Relaxed structures: P63/mmc Zr(10-10) on P63mc BeO(10-10)

5 cells of Zr(10-10) on 7 of BeO(10-10), with [0001] along [1-21-3]; the film is strained by +0.7% and −1.8% in the plane and +0.7% along its normal. The learned potential PET-MAD placed the film on the substrate, for up to three pairs of terminations. DFT then relaxed up to 6 Å on each side of the interface, with the rest of the substrate held and the rest of the film rigid, and the same atoms of each slab alone.

The interface (Be98O98Zr50), relaxed in r2SCAN+rVV10:
246
Lattice="2.6887 4.3662 0 -13.4435 8.7324 0 0 0 43.2" pbc="T T F"
O -2.69 2.743 7.342
O -0.001 2.743 7.342
O -10.756 7.109 7.342
O -8.067 7.109 7.342
O -5.379 7.109 7.342
O -2.69 7.109 7.342
O -10.756 11.476 7.342
Be -5.379 4.226 7.565
Be -2.69 4.226 7.565
Be -0.002 4.226 7.565
Be -10.756 8.592 7.565
Be -8.068 8.592 7.565
Be -5.379 8.592 7.565
Be -10.756 12.959 7.565
Be -1.345 2.197 7.976
Be 1.344 2.197 7.976
O -6.724 4.905 8.042
O -4.035 4.905 8.042
O -1.346 4.905 8.042
O 1.342 4.905 8.042
Be -9.411 6.563 7.976
Be -6.723 6.563 7.976
Be -4.034 6.563 7.976
Be -1.345 6.563 7.976
O -12.101 9.271 8.042
O -9.412 9.271 8.042
O -6.724 9.271 8.042
Be -9.411 10.929 7.976
O -4.034 2.722 9.634
O -1.345 2.722 9.634
O 1.343 2.722 9.634
O -9.412 7.088 9.634
O -6.723 7.088 9.634
O -4.034 7.088 9.634
O -9.412 11.454 9.634
Be -4.033 4.351 9.665
Be -1.344 4.351 9.665
Be 1.344 4.351 9.665
Be -12.099 8.717 9.665
Be -9.41 8.717 9.665
Be -6.722 8.717 9.665
Be -4.033 8.717 9.665
O 0 0.537 10.393
Be -2.689 2.193 10.386
Be -0.001 2.193 10.386
O -5.377 4.903 10.393
O -2.689 4.903 10.393
O 0 4.903 10.393
Be -8.066 6.559 10.386
Be -5.378 6.559 10.386
Be -2.689 6.559 10.386
O -10.755 9.27 10.393
O -8.066 9.27 10.393
O -5.377 9.27 10.393
Be -10.755 10.925 10.386
Be -8.066 10.925 10.386
Be 0 0 11.947
O -2.689 2.716 11.947
O 0 2.716 11.947
Be -5.377 4.366 11.947
Be -2.689 4.366 11.947
Be 0 4.366 11.947
O -10.755 7.082 11.947
O -8.066 7.082 11.947
O -5.377 7.082 11.947
O -2.689 7.082 11.947
Be -10.755 8.732 11.947
Be -8.066 8.732 11.947
Be -5.377 8.732 11.947
O -10.755 11.448 11.947
Be -1.344 2.183 12.723
Be 1.344 2.183 12.723
O -6.722 4.899 12.723
O -4.033 4.899 12.723
O -1.344 4.899 12.723
O 1.344 4.899 12.723
Be -9.41 6.549 12.723
Be -6.722 6.549 12.723
Be -4.033 6.549 12.723
Be -1.344 6.549 12.723
O -12.099 9.265 12.723
O -9.41 9.265 12.723
O -6.722 9.265 12.723
Be -9.41 10.915 12.723
O -4.033 2.716 14.276
O -1.344 2.716 14.276
O 1.344 2.716 14.276
Be -6.722 4.366 14.276
Be -4.033 4.366 14.276
Be -1.344 4.366 14.276
Be 1.344 4.366 14.276
O -9.41 7.082 14.276
O -6.722 7.082 14.276
O -4.033 7.082 14.276
Be -12.099 8.732 14.276
Be -9.41 8.732 14.276
Be -6.722 8.732 14.276
O -9.41 11.448 14.276
O 0 0.533 15.052
Be -2.689 2.183 15.052
Be 0 2.183 15.052
O -5.377 4.899 15.052
O -2.689 4.899 15.052
O 0 4.899 15.052
Be -8.066 6.549 15.052
Be -5.377 6.549 15.052
Be -2.689 6.549 15.052
O -10.755 9.265 15.052
O -8.066 9.265 15.052
O -5.377 9.265 15.052
Be -10.755 10.915 15.052
Be -8.066 10.915 15.052
Be 0 0 16.604
O -2.689 2.716 16.604
O 0 2.716 16.604
Be -5.377 4.366 16.604
Be -2.689 4.366 16.604
Be 0 4.366 16.604
O -10.755 7.082 16.604
O -8.066 7.082 16.604
O -5.377 7.082 16.604
O -2.689 7.082 16.604
Be -10.755 8.732 16.604
Be -8.066 8.732 16.604
Be -5.377 8.732 16.604
O -10.755 11.448 16.604
Be -1.344 2.183 17.38
Be 1.344 2.183 17.38
O -6.722 4.899 17.38
O -4.033 4.899 17.38
O -1.344 4.899 17.38
O 1.344 4.899 17.38
Be -9.41 6.549 17.38
Be -6.722 6.549 17.38
Be -4.033 6.549 17.38
Be -1.344 6.549 17.38
O -12.099 9.265 17.38
O -9.41 9.265 17.38
O -6.722 9.265 17.38
Be -9.41 10.915 17.38
O -4.042 2.716 18.94
O -1.336 2.726 18.912
O 1.353 2.724 18.936
Be -4.029 4.365 18.928
Be -1.343 4.373 18.928
Be 1.345 4.366 18.917
O -9.412 7.083 18.942
O -6.724 7.08 18.93
O -4.035 7.075 18.942
Be -12.082 8.733 18.934
Be -6.738 8.736 18.938
Be -4.044 8.727 18.913
Be -9.41 8.736 18.956
O -9.413 11.452 18.953
O -0.001 0.557 19.669
Be -2.671 2.177 19.666
Be 0.007 2.2 19.691
O -5.383 4.881 19.678
O -2.688 4.913 19.705
O 0.005 4.899 19.686
Be -5.393 6.53 19.698
Be -2.704 6.54 19.711
Be -8.067 6.555 19.723
O -10.76 9.275 19.727
O -8.07 9.267 19.722
O -5.372 9.258 19.676
Be -10.755 10.913 19.729
Be -8.06 10.906 19.733
Be -0.004 0.06 21.179
O -2.651 2.737 21.179
Be -5.401 4.375 21.209
Be -5.378 8.686 21.191
O 0.008 2.741 21.254
Be -2.683 4.368 21.271
Be 0.01 4.368 21.254
O -5.39 7.033 21.252
O -10.744 7.084 21.296
O -8.053 7.101 21.282
Be -10.742 8.726 21.326
Be -8.072 8.749 21.347
O -10.781 11.517 21.325
O -2.716 7.078 21.364
Be -1.28 6.524 21.908
Be -1.321 2.235 22.01
O -4.059 4.816 22.008
O -6.738 4.871 22
O -1.314 4.945 22.01
O 1.335 4.973 21.999
O -12.129 9.287 22.017
O -6.657 9.273 21.973
Be -9.402 10.887 22.049
Be 1.292 2.152 22.084
Be -4.137 6.408 22.104
Be -9.382 6.531 22.065
Be -6.727 6.52 22.076
O -9.435 9.313 22.056
Zr -5.355 3.51 23.755
Zr -10.79 12.728 23.756
Zr -5.445 9.166 23.886
Zr -0.039 5.421 24.009
Zr -2.782 4.372 24.405
Zr -10.843 9.626 24.373
Zr -8.139 10.939 24.725
Zr -8.009 7.636 24.81
Zr -0.027 2.568 24.993
Zr -5.233 6.388 25.001
Zr -1.437 6.586 26.517
Zr -9.677 11.956 26.625
Zr -3.96 8.438 26.718
Zr 1.301 4.834 26.778
Zr -6.597 9.945 26.763
Zr -9.502 8.703 27.309
Zr -1.419 3.589 27.545
Zr -4.016 5.276 27.601
Zr -12.176 10.527 27.642
Zr -6.692 7.045 27.698
Zr 0.011 5.717 29.464
Zr -2.677 7.463 29.464
Zr -5.366 9.21 29.464
Zr -8.055 10.957 29.464
Zr -10.743 12.703 29.464
Zr 0.006 2.661 30.429
Zr -2.682 4.408 30.429
Zr -5.371 6.154 30.429
Zr -8.06 7.901 30.429
Zr -10.748 9.647 30.429
Zr 1.359 4.843 32.264
Zr -1.33 6.589 32.264
Zr -4.018 8.336 32.264
Zr -6.707 10.082 32.264
Zr -9.396 11.829 32.264
Zr -1.334 3.535 33.214
Zr -4.023 5.281 33.214
Zr -6.712 7.028 33.214
Zr -9.4 8.774 33.214
Zr -12.089 10.521 33.214
Zr 0.011 5.72 34.995
Zr -2.678 7.466 34.995
Zr -5.367 9.213 34.995
Zr -8.055 10.959 34.995
Zr -10.744 12.706 34.995
Zr 0.008 2.661 35.923
Zr -2.681 4.408 35.923
Zr -5.37 6.154 35.923
Zr -8.058 7.901 35.923
Zr -10.747 9.647 35.923

The strained slab of P63/mmc Zr(10-10) alone (Zr50), relaxed in r2SCAN+rVV10:
50
Lattice="2.6887 4.3662 0 -13.4435 8.7324 0 0 0 25.6" pbc="T T F"
Zr -0.07 5.788 6.773
Zr -2.757 7.537 6.779
Zr -5.45 9.293 6.799
Zr -8.133 11.022 6.764
Zr -10.827 12.787 6.802
Zr -0.073 2.738 7.718
Zr -2.755 4.482 7.72
Zr -5.443 6.23 7.721
Zr -8.139 7.978 7.716
Zr -10.816 9.722 7.722
Zr 1.259 4.929 9.498
Zr -1.423 6.674 9.495
Zr -4.112 8.421 9.497
Zr -6.806 10.168 9.496
Zr -9.487 11.914 9.495
Zr -1.426 3.618 10.515
Zr -4.113 5.363 10.512
Zr -6.803 7.111 10.51
Zr -9.491 8.858 10.515
Zr -12.18 10.603 10.509
Zr -0.072 5.797 12.327
Zr -2.761 7.544 12.327
Zr -5.449 9.29 12.327
Zr -8.138 11.037 12.327
Zr -10.827 12.784 12.327
Zr -0.077 2.742 13.292
Zr -2.765 4.488 13.292
Zr -5.454 6.235 13.292
Zr -8.143 7.981 13.292
Zr -10.832 9.728 13.292
Zr 1.276 4.923 15.127
Zr -1.413 6.67 15.127
Zr -4.102 8.416 15.127
Zr -6.79 10.163 15.127
Zr -9.479 11.909 15.127
Zr -1.417 3.615 16.076
Zr -4.106 5.362 16.076
Zr -6.795 7.109 16.076
Zr -9.483 8.855 16.076
Zr -12.172 10.601 16.076
Zr -0.073 5.8 17.858
Zr -2.761 7.547 17.858
Zr -5.45 9.293 17.858
Zr -8.139 11.04 17.858
Zr -10.827 12.786 17.858
Zr -0.076 2.742 18.785
Zr -2.764 4.488 18.785
Zr -5.453 6.235 18.785
Zr -8.142 7.981 18.785
Zr -10.83 9.728 18.785
